Relaxed crystal structures

TaRu2 (I4/mmm), relaxed in r2SCAN:
{"group": "I4/mmm", "cell": {"a": 3.109, "c": 9.545}, "sites": [["Ta", "2a", 0, 0, 0], ["Ru", "4e", 0, 0, 0.346]]}

Ta4Ru5 (I4/mmm), relaxed in r2SCAN:
{"group": "I4/mmm", "cell": {"a": 3.187, "c": 27.79}, "sites": [["Ru", "2a", 0, 0, 0], ["Ta", "4e", 0, 0, 0.4439], ["Ru", "4e", 0, 0, 0.111], ["Ta", "4e", 0, 0, 0.3281], ["Ru", "4e", 0, 0, 0.2163]]}

TaRu2 (P-3m1), relaxed in r2SCAN:
{"group": "P-3m1", "cell": {"a": 2.777, "c": 6.767}, "sites": [["Ta", "1a", 0, 0, 0], ["Ru", "2d", "1/3", "2/3", 0.3423]]}

TaRu2 (P63/mmc), relaxed in r2SCAN:
{"group": "P6_3/mmc", "cell": {"a": 2.784, "c": 13.386}, "sites": [["Ta", "2c", "1/3", "2/3", 0.25], ["Ru", "4f", "1/3", "2/3", 0.5778]]}

Ta6Ru7 (P-1), relaxed in r2SCAN:
{"group": "P-1", "cell": {"a": 6.987, "b": 9.069, "c": 20.018, "alpha": 83.51, "beta": 91.46, "gamma": 103.79}, "sites": [["Ru", "2i", 0.0346, 0.776, -0.0001], ["Ru", "2i", 0.325, 0.0834, 0], ["Ru", "2i", 0.3703, 0.609, 0], ["Ta", "2i", -0.0003, 0.9803, 0.0783], ["Ta", "2i", -0.0003, 0.4813, 0.0741], ["Ta", "2i", 0.2935, 0.3307, 0.0761], ["Ta", "2i", 0.7059, 0.6311, 0.0759], ["Ta", "2i", 0.3517, 0.815, 0.0777], ["Ta", "2i", 0.6477, 0.146, 0.0778], ["Ru", "2i", 0.0333, 0.7367, 0.1546], ["Ru", "2i", 0.9655, 0.1855, 0.1548], ["Ru", "2i", 0.3256, 0.0444, 0.1552], ["Ru", "2i", 0.6733, 0.8778, 0.1551], ["Ru", "2i", 0.3659, 0.5693, 0.1538], ["Ru", "2i", 0.6326, 0.3534, 0.1539], ["Ta", "2i", -0.0009, 0.9404, 0.2367], ["Ta", "2i", -0.0004, 0.4444, 0.2213], ["Ta", "2i", 0.3017, 0.288, 0.2288], ["Ta", "2i", 0.6966, 0.5973, 0.2281], ["Ta", "2i", 0.347, 0.7742, 0.235], ["Ta", "2i", 0.651, 0.1078, 0.2352], ["Ru", "2i", 0.0127, 0.683, 0.3076], ["Ru", "2i", 0.9843, 0.1615, 0.3081], ["Ru", "2i", 0.3285, 0.0054, 0.3089], ["Ru", "2i", 0.6691, 0.8399, 0.3086], ["Ru", "2i", 0.3455, 0.5167, 0.3065], ["Ru", "2i", 0.6527, 0.3296, 0.307], ["Ta", "2i", -0.0019, 0.9007, 0.3973], ["Ta", "2i", 0, 0.4025, 0.3819], ["Ta", "2i", 0.3363, 0.2363, 0.3901], ["Ta", "2i", 0.6613, 0.5671, 0.3887], ["Ta", "2i", 0.3293, 0.7368, 0.3945], ["Ta", "2i", 0.6671, 0.0658, 0.395], ["Ru", "2i", -0.0097, 0.6221, 0.4524], ["Ru", "2i", 1.004, 0.1472, 0.4545], ["Ru", "2i", 0.3329, 0.9745, 0.4553], ["Ru", "2i", 0.661, 0.7952, 0.4541], ["Ru", "2i", 0.3249, 0.4656, 0.4526], ["Ru", "2i", 0.6755, 0.3078, 0.4539]]}
